Relaxed surfaces of ZnMg4O5 (C2/m)

Miller indices refer to the conventional cell with roughly a = 9.9 Å, b = 3.0 Å, c = 7.3 Å, beta = 119.5°. A slab's termination, or an adsorbate's site, needn't be the most stable one. Unless it was free, the lattice is the bulk crystal's, which may come from another functional.

A (31-2) slab (20 Mg, 25 O and 5 Zn atoms), relaxed in r2SCAN:
50
Lattice="6.6649 0 0 -0.0042 6.67 0 0 0 22.8096" pbc="T T F"
O 5.33 4.013 7.13
Mg 1.98 0.667 7.217
O 3.986 1.341 7.17
Zn 5.999 1.997 7.207
O 1.338 2.669 7.178
Mg 3.347 3.341 7.213
Mg 0.666 4.651 7.214
O 2.666 5.338 7.17
Mg 4.662 6.023 7.197
O -0.002 6.653 7.172
O 1.998 0.67 9.298
Mg 4.001 1.35 9.285
O 6.003 1.976 9.331
Mg 1.314 2.664 9.298
O 3.31 3.336 9.295
Zn 5.332 4.002 9.279
O 0.682 4.676 9.3
Mg 2.676 5.345 9.292
O 4.656 6.029 9.27
Mg 6.658 6.659 9.297
O 0.018 0.004 11.409
Mg 2.013 0.676 11.405
O 3.99 1.361 11.383
Mg 5.994 1.991 11.417
O 1.33 2.672 11.405
Mg 3.332 3.353 11.393
O 5.336 3.983 11.427
Mg 0.648 4.667 11.405
O 2.643 5.339 11.4
Zn 4.661 6.007 11.405
O 1.978 0.668 13.51
Zn 3.994 1.341 13.531
O 6.016 2.008 13.514
Mg 1.346 2.679 13.511
O 3.323 3.367 13.479
Mg 5.325 3.993 13.524
O 0.662 4.674 13.511
Mg 2.663 5.354 13.512
O 4.666 5.984 13.54
Mg 6.645 6.668 13.517
O 6.66 0.006 15.64
Mg 1.995 0.693 15.595
Mg 5.978 2.002 15.597
O 1.322 2.674 15.631
Zn 3.327 3.347 15.603
O 5.34 4.002 15.64
Mg 0.68 4.677 15.593
O 2.659 5.361 15.637
Mg 4.66 5.991 15.613
O 3.995 1.331 15.679

A (101) slab (20 Mg, 25 O and 5 Zn atoms), relaxed in r2SCAN:
50
Lattice="2.9841 0 0 0 14.9118 0 0 0 22.7859" pbc="T T F"
O 0 11.93 7.132
Zn 1.492 1.495 7.188
O 0 2.997 7.161
Mg 1.492 4.483 7.203
O 0 5.962 7.16
Mg 1.492 7.454 7.195
O 0 8.944 7.162
Mg 1.492 10.432 7.213
Mg 1.492 13.419 7.207
O 0 14.904 7.161
Mg 0 0.029 9.28
O 1.492 1.501 9.319
Mg 0 2.977 9.274
O 1.492 4.47 9.289
Mg 0 5.958 9.293
O 1.492 7.446 9.271
Mg 0 8.931 9.29
O 1.492 10.4 9.286
Zn 0 11.933 9.266
O 1.492 13.465 9.279
O 0 0.001 11.393
Mg 1.492 1.489 11.415
O 0 2.978 11.387
Mg 1.492 4.454 11.403
O 0 5.929 11.394
Zn 1.492 7.457 11.393
O 0 8.985 11.392
Mg 1.492 10.459 11.383
O 0 11.936 11.399
Mg 1.492 13.424 11.371
O 1.492 1.448 13.507
Zn 0 2.981 13.52
O 1.492 4.513 13.5
Mg 0 5.983 13.496
O 1.492 7.467 13.515
Mg 0 8.955 13.493
O 1.492 10.444 13.497
Mg 0 11.936 13.511
O 1.492 13.412 13.467
Mg 0 14.885 13.506
O 0 0.009 15.625
Mg 1.492 1.495 15.579
Mg 1.492 4.481 15.573
O 0 5.97 15.623
Mg 1.492 7.459 15.591
O 0 8.951 15.626
Mg 1.492 10.431 15.583
O 0 11.916 15.625
Zn 1.492 13.419 15.598
O 0 2.983 15.654
